Relaxed surfaces of Mg3MnSe4 (P-43m)

Miller indices refer to the conventional cell with roughly a = 6.0 Å. A slab's termination, or an adsorbate's site, needn't be the most stable one. Unless it was free, the lattice is the bulk crystal's, which may come from another functional.

A (110) slab (12 Mg, 4 Mn and 16 Se atoms), relaxed in r2SCAN+rVV10 with the first 16 atoms held:
32
Lattice="5.9082 0 0 0 8.3554 0 0 0 28.9569" pbc="T T F"
Se 4.442 4.178 11.338
Se 4.442 0 11.367
Mg 2.954 2.089 11.353
Mg 2.954 6.267 11.353
Mn 0 0 13.441
Se 1.467 2.074 13.441
Mg 0 4.178 13.441
Se 1.467 6.281 13.441
Se 4.442 0 15.515
Mg 2.954 2.089 15.53
Se 4.442 4.178 15.545
Mg 2.954 6.267 15.53
Mg 0 0 17.619
Se 1.467 2.104 17.619
Mn 0 4.178 17.619
Se 1.467 6.252 17.619
Se 4.533 0 7.044
Se 4.58 4.178 7.041
Mg 3.326 2.1 7.585
Mg 3.326 6.255 7.585
Mg 5.884 0 9.197
Mn 5.861 4.178 9.197
Se 1.447 2.112 9.273
Se 1.447 6.243 9.273
Se 4.414 0 19.7
Se 4.405 4.178 19.668
Mg 2.918 2.085 19.775
Mg 2.918 6.27 19.775
Mn 0.373 0 21.363
Mg 0.343 4.178 21.383
Se 1.562 2.074 21.929
Se 1.562 6.281 21.929

A (100) slab (12 Mg, 4 Mn and 16 Se atoms), relaxed in r2SCAN+rVV10:
32
Lattice="8.3554 0 0 0 8.3554 0 0 0 26.1364" pbc="T T F"
Se 6.287 0.241 8.763
Se 6.247 3.937 8.763
Se 2.109 4.418 8.763
Se 2.069 8.115 8.763
Mg 2.089 2.089 9.426
Mg 6.267 6.267 9.426
Mn 0 0 10.111
Mg 4.178 0 10.12
Mg 0 4.178 10.12
Mn 4.178 4.178 10.111
Se 0.189 2.076 11.624
Se 3.989 2.101 11.624
Se 4.367 6.254 11.624
Se 8.167 6.279 11.624
Mg 6.267 2.089 12.779
Mg 2.089 6.267 12.779
Mg 2.089 2.089 13.357
Mg 6.267 6.267 13.357
Se 6.279 0.189 14.512
Se 6.254 3.989 14.512
Se 2.101 4.367 14.512
Se 2.076 8.167 14.512
Mn 0 0 16.025
Mg 4.178 0 16.017
Mg 0 4.178 16.017
Mn 4.178 4.178 16.025
Mg 6.267 2.089 16.71
Mg 2.089 6.267 16.71
Se 0.241 2.069 17.373
Se 3.937 2.109 17.373
Se 4.418 6.247 17.373
Se 8.115 6.287 17.373

A (331) slab (48 Mg, 16 Mn and 64 Se atoms), relaxed in r2SCAN+rVV10 with the first 54 atoms held:
128
Lattice="16.7109 0 0 4.1777 18.2103 0 0 0 24.1637" pbc="T T F"
Se 4.178 8.612 10.198
Se 8.355 8.619 10.227
Se 12.533 8.612 10.198
Se 16.711 8.619 10.227
Se 6.281 17.741 10.207
Se 10.429 17.741 10.207
Se 14.637 17.741 10.207
Se 18.785 17.741 10.207
Mg 2.089 4.313 11.226
Mg 6.267 4.313 11.226
Mg 10.444 4.313 11.226
Mg 14.622 4.313 11.226
Mg 4.178 13.418 11.226
Mn 8.355 13.418 11.226
Mg 12.533 13.418 11.226
Mn 16.711 13.418 11.226
Se 4.178 2.862 11.553
Se 8.355 2.868 11.582
Se 12.533 2.862 11.553
Se 16.711 2.868 11.582
Se 6.281 11.991 11.563
Se 10.429 11.991 11.563
Se 14.637 11.991 11.563
Se 18.785 11.991 11.563
Mg 4.178 7.667 12.582
Mn 8.355 7.667 12.582
Mg 12.533 7.667 12.582
Mn 16.711 7.667 12.582
Mg 6.267 16.773 12.582
Mg 10.444 16.773 12.582
Mg 14.622 16.773 12.582
Mg 18.8 16.773 12.582
Se 2.074 6.24 12.918
Se 6.281 6.24 12.918
Se 10.429 6.24 12.918
Se 14.637 6.24 12.918
Se 4.178 15.328 12.937
Se 8.355 15.321 12.909
Se 12.533 15.328 12.937
Se 16.711 15.321 12.909
Mg 4.178 1.917 13.937
Mn 8.355 1.917 13.937
Mg 12.533 1.917 13.937
Mn 16.711 1.917 13.937
Mg 6.267 11.022 13.937
Mg 10.444 11.022 13.937
Mg 14.622 11.022 13.937
Mg 18.8 11.022 13.937
Se 2.074 0.489 14.274
Se 6.281 0.489 14.274
Se 10.429 0.489 14.274
Se 14.637 0.489 14.274
Se 8.355 9.571 14.264
Se 16.711 9.571 14.264
Se 4.177 1.546 7.383
Se 12.532 1.546 7.383
Se 8.356 1.587 7.381
Se 16.712 1.587 7.381
Se 6.249 10.703 7.374
Se 10.462 10.706 7.374
Se 14.605 10.703 7.374
Se 18.818 10.706 7.374
Mg 2.099 2.826 7.698
Mg 6.256 2.823 7.698
Mg 10.455 2.826 7.698
Mg 14.612 2.823 7.698
Mn 4.179 11.933 7.719
Mn 12.535 11.933 7.719
Mg 8.355 11.96 7.663
Mg 16.71 11.96 7.663
Se 2.109 5.176 8.676
Se 6.254 5.173 8.676
Se 10.464 5.176 8.676
Se 14.609 5.173 8.676
Se 4.177 14.262 8.673
Se 8.353 14.271 8.681
Se 12.532 14.262 8.673
Se 16.709 14.271 8.681
Mg 8.358 6.455 9.107
Mg 16.714 6.455 9.107
Mg 6.267 15.559 9.111
Mg 10.44 15.558 9.112
Mg 14.623 15.559 9.111
Mg 18.796 15.558 9.112
Mn 4.183 6.428 9.183
Mn 12.539 6.428 9.183
Mn 4.179 0.972 9.865
Mg 8.356 0.958 9.885
Mn 12.534 0.972 9.865
Mg 16.711 0.958 9.885
Mg 6.271 10.064 9.877
Mg 10.439 10.064 9.877
Mg 14.627 10.064 9.877
Mg 18.794 10.064 9.877
Se 4.178 9.583 14.169
Se 12.533 9.583 14.169
Mn 4.176 14.227 15.445
Mn 12.532 14.227 15.445
Mg 2.097 5.1 15.477
Mg 6.255 5.099 15.479
Mg 10.453 5.1 15.477
Mg 14.61 5.099 15.479
Mg 8.355 14.192 15.516
Mg 16.71 14.192 15.516
Se 4.176 3.732 15.609
Se 8.354 3.723 15.575
Se 12.531 3.732 15.609
Se 16.709 3.723 15.575
Se 6.234 12.855 15.598
Se 10.475 12.854 15.599
Se 14.589 12.855 15.598
Se 18.83 12.854 15.599
Mn 4.174 8.118 16.245
Mn 12.529 8.118 16.245
Mg 8.353 8.114 16.347
Mg 16.708 8.114 16.347
Mg 6.255 17.197 16.339
Mg 10.455 17.197 16.34
Mg 14.61 17.197 16.339
Mg 18.811 17.197 16.34
Se 2.124 7.105 17.071
Se 6.225 7.106 17.069
Se 10.48 7.105 17.071
Se 14.58 7.106 17.069
Se 4.177 16.129 17.1
Se 12.533 16.129 17.1
Se 8.355 16.183 17.104
Se 16.71 16.183 17.104

A (221) slab (36 Mg, 12 Mn and 48 Se atoms), relaxed in r2SCAN+rVV10 with the first 36 atoms held:
96
Lattice="13.2111 0 0 5.2844 15.8533 0 0 0 26.1364" pbc="T T F"
Se 7.271 1.98 11.099
Se 8.601 5.94 11.071
Se 9.913 9.907 11.099
Se 11.244 13.867 11.071
Mn 2.642 3.523 11.574
Mg 3.963 7.486 11.574
Mn 5.284 11.45 11.574
Mg 6.606 15.413 11.574
Se 3.298 1.118 12.063
Se 4.61 5.053 12.063
Se 5.94 9.045 12.063
Se 7.252 12.98 12.063
Mg 11.89 2.642 12.558
Mg 13.211 6.606 12.558
Mg 14.532 10.569 12.558
Mg 15.853 14.532 12.558
Se 13.886 4.179 13.04
Se 16.528 12.105 13.04
Se 12.555 0.219 13.068
Se 15.197 8.145 13.068
Mn 7.927 1.761 13.543
Mg 9.248 5.725 13.543
Mn 10.569 9.688 13.543
Mg 11.89 13.651 13.543
Se 9.894 3.292 14.032
Se 11.225 7.283 14.032
Se 12.536 11.219 14.032
Se 13.867 15.21 14.032
Mg 3.963 0.881 14.528
Mg 5.284 4.844 14.528
Mg 6.606 8.807 14.528
Mg 7.927 12.771 14.528
Se 5.959 2.417 15.01
Se 7.271 6.384 15.038
Se 8.601 10.344 15.01
Se 9.913 14.31 15.038
Se 12.179 4.755 7.212
Se 4.9 0.527 8.035
Se 6.256 4.56 8.033
Se 7.422 8.449 8.045
Se 8.782 12.585 8.06
Mg 4.379 2.952 8.177
Mg 7.019 10.867 8.186
Mn 5.54 6.882 8.257
Mn 8.205 14.969 8.257
Mg 13.107 2.704 8.462
Mg 14.159 5.83 8.464
Se 3.183 7.459 8.95
Se 0.696 0.053 8.954
Se 4.729 11.636 8.978
Se 2.168 3.678 9.076
Mg 16.162 9.898 9.155
Mg 17.544 14.091 9.169
Mn 10.701 5.238 9.362
Se 13.959 10.789 9.918
Se 15.247 14.707 9.916
Mg 9.371 1.275 10.138
Se 11.216 2.848 10.129
Se 12.549 6.843 10.129
Mg 12.04 9.21 10.179
Mn 13.383 13.151 10.272
Mg 5.286 0.463 10.577
Mg 6.641 4.428 10.584
Mg 7.939 8.312 10.57
Mg 9.254 12.321 10.57
Mn 18.277 15.842 15.541
Mn 15.704 7.941 15.577
Mg 14.478 3.909 15.674
Mg 17.197 11.987 15.755
Se 1.891 1.397 15.893
Se 4.573 9.444 15.865
Se 6.032 13.515 16.028
Se 3.433 5.534 16.178
Mg 10.625 3.017 16.649
Mg 13.362 10.893 16.649
Mg 11.927 6.895 16.66
Mg 14.604 14.895 16.689
Mg 5.299 7.328 16.965
Se 13.896 8.462 17.046
Se 11.246 0.593 17.088
Se 12.6 4.525 17.096
Se 15.22 12.509 17.072
Mg 9.774 9.832 17.272
Mg 7.494 15.211 17.405
Mg 6.688 2.097 17.491
Mn 10.67 13.713 17.471
Mn 8.095 5.916 17.736
Se 12.458 15.469 18.04
Se 8.61 3.556 18.064
Se 9.916 7.533 18.066
Se 11.389 11.472 18.087
Mg 4.593 4.77 18.545
Se 4.416 2.379 18.743
Se 6.074 6.635 19.152
Se 8.811 14.172 19.183
Mg 5.142 0.162 19.457

A (110) slab (24 Mg, 8 Mn and 32 Se atoms), relaxed in r2SCAN+rVV10:
64
Lattice="8.3554 0 0 0 11.8164 0 0 0 31.0309" pbc="T T F"
Se 2.11 10.251 7.019
Se 6.245 10.251 7.019
Mg 0 11.328 7.667
Mn 4.178 11.303 7.704
Se 0 7.241 9.114
Se 4.178 7.239 9.084
Mg 2.099 8.655 9.061
Mg 6.257 8.655 9.061
Se 0 1.558 9.226
Se 4.178 1.56 9.209
Mg 2.09 2.838 9.751
Mg 6.266 2.838 9.751
Se 2.066 10.377 11.181
Se 6.289 10.377 11.181
Mn 0 6.115 11.277
Mg 4.178 6.103 11.276
Mn 0 -0.001 11.365
Mg 4.178 11.804 11.363
Se 2.072 4.589 11.485
Se 6.283 4.589 11.485
Mg 2.085 8.97 13.334
Mg 6.27 8.97 13.334
Se 0 1.548 13.382
Se 4.178 1.542 13.412
Se 0 7.488 13.43
Mg 2.092 3.046 13.533
Mg 6.263 3.046 13.533
Se 4.178 7.489 13.452
Se 2.106 10.456 15.437
Se 6.249 10.456 15.437
Mg 0 0.102 15.515
Mn 4.178 0.107 15.522
Mg 0 6.01 15.516
Mn 4.178 6.016 15.509
Se 2.106 4.548 15.594
Se 6.249 4.548 15.594
Mg 2.092 8.954 17.498
Mg 6.263 8.954 17.498
Se 0 1.58 17.601
Se 4.178 1.581 17.579
Se 0 7.456 17.649
Se 4.178 7.45 17.619
Mg 2.085 3.062 17.697
Mg 6.27 3.062 17.697
Se 2.072 10.497 19.546
Se 6.283 10.497 19.546
Mn 0 5.908 19.666
Mg 4.178 5.895 19.667
Mn 0 0.207 19.754
Mg 4.178 0.194 19.755
Se 2.066 4.468 19.85
Se 6.289 4.468 19.85
Mg 2.09 8.746 21.28
Mg 6.266 8.746 21.28
Se 0 7.466 21.805
Se 4.178 7.468 21.822
Se 0 1.333 21.916
Se 4.178 1.331 21.946
Mg 2.099 2.747 21.97
Mg 6.257 2.747 21.97
Mn 4.178 5.395 23.327
Mg 0 5.419 23.363
Se 2.11 4.343 24.012
Se 6.245 4.343 24.012
